Relaxed crystal structures

Sr7Zr(BO3)6 (R-3), relaxed in r2SCAN:
{"group": "R-3", "cell": {"a": 12.511, "c": 9.448}, "sites": [["Sr", "3a", 0, 0, 0], ["Sr", "18f", 0.0415, 0.4618, 0.3177], ["Zr", "3b", 0, 0, 0.5], ["B", "18f", 0.055, 0.1997, 0.2426], ["O", "18f", 0.0093, 0.7441, 0.7973], ["O", "18f", 0.0423, 0.1575, 0.3837], ["O", "18f", 0.0501, 0.8678, 0.1564]]}

LiSr2SiB3O9 (P63/m), relaxed in r2SCAN:
{"group": "P6_3/m", "cell": {"a": 6.202, "c": 9.028}, "sites": [["Sr", "4f", "1/3", "2/3", 0.0501], ["Si", "2b", 0, 0, 0], ["Li", "2a", 0, 0, 0.25], ["B", "6h", 0.3941, 0.2555, 0.25], ["O", "6h", 0.4847, 0.0777, 0.25], ["O", "12i", 0.2492, 0.2268, 0.1125]]}

Sr5MgAl2(BO3)6 (R-3), relaxed in r2SCAN:
{"group": "R-3", "cell": {"a": 5.058, "c": 47.128}, "sites": [["Mg", "3a", 0, 0, 0], ["Sr", "3b", 0, 0, 0.5], ["Sr", "6c", 0, 0, 0.2942], ["Sr", "6c", 0, 0, 0.0756], ["Al", "6c", 0, 0, 0.2183], ["B", "6c", 0, 0, 0.3613], ["B", "6c", 0, 0, 0.4218], ["B", "6c", 0, 0, 0.1358], ["O", "18f", 0.1787, 0.3546, 0.028], ["O", "18f", 0.5056, 0.5231, 0.0871], ["O", "18f", 0.3075, 0.2114, 0.1352]]}

KSr4Al3(BO3)6 (R-3), relaxed in r2SCAN:
{"group": "R-3", "cell": {"a": 5.068, "c": 47.902}, "sites": [["Al", "3a", 0, 0, 0], ["K", "3b", 0, 0, 0.5], ["Sr", "6c", 0, 0, 0.2923], ["Sr", "6c", 0, 0, 0.0809], ["Al", "6c", 0, 0, 0.2179], ["B", "6c", 0, 0, 0.3568], ["B", "6c", 0, 0, 0.4184], ["B", "6c", 0, 0, 0.1344], ["O", "18f", 0.1769, 0.3521, 0.0238], ["O", "18f", 0.498, 0.5165, 0.0836], ["O", "18f", 0.3068, 0.1944, 0.132]]}

Sr3Al2O3(BO3)2 (P-3m1), relaxed in r2SCAN:
{"group": "P-3m1", "cell": {"a": 5.229, "c": 7.447}, "sites": [["Sr", "1a", 0, 0, 0], ["Sr", "2d", "1/3", "2/3", 0.6796], ["Al", "2d", "1/3", "2/3", 0.1307], ["B", "2c", 0, 0, 0.329], ["O", "3e", 0.5, 0, 0], ["O", "6i", 0.1531, 0.3062, 0.314]]}

Sr2MgAlB3O9 (P63/m), relaxed in r2SCAN:
{"group": "P6_3/m", "cell": {"a": 6.322, "c": 9.481}, "sites": [["Sr", "4f", "1/3", "2/3", 0.0481], ["Al", "2b", 0, 0, 0], ["Mg", "2a", 0, 0, 0.25], ["B", "6h", 0.4074, 0.2727, 0.25], ["O", "6h", 0.4802, 0.0857, 0.25], ["O", "12i", 0.2575, 0.2378, 0.1188]]}

Sr3Al(BO3)3 (R-3), relaxed in r2SCAN:
{"group": "R-3", "cell": {"a": 11.92, "c": 8.881}, "sites": [["Al", "3a", 0, 0, 0], ["Sr", "18f", 0.0385, 0.4729, 0.3043], ["Al", "3b", 0, 0, 0.5], ["B", "18f", 0.0529, 0.1809, 0.2319], ["O", "18f", -0.0111, 0.7362, 0.8129], ["O", "18f", 0.0467, 0.1506, 0.3831], ["O", "18f", 0.0254, 0.8837, 0.1319]]}
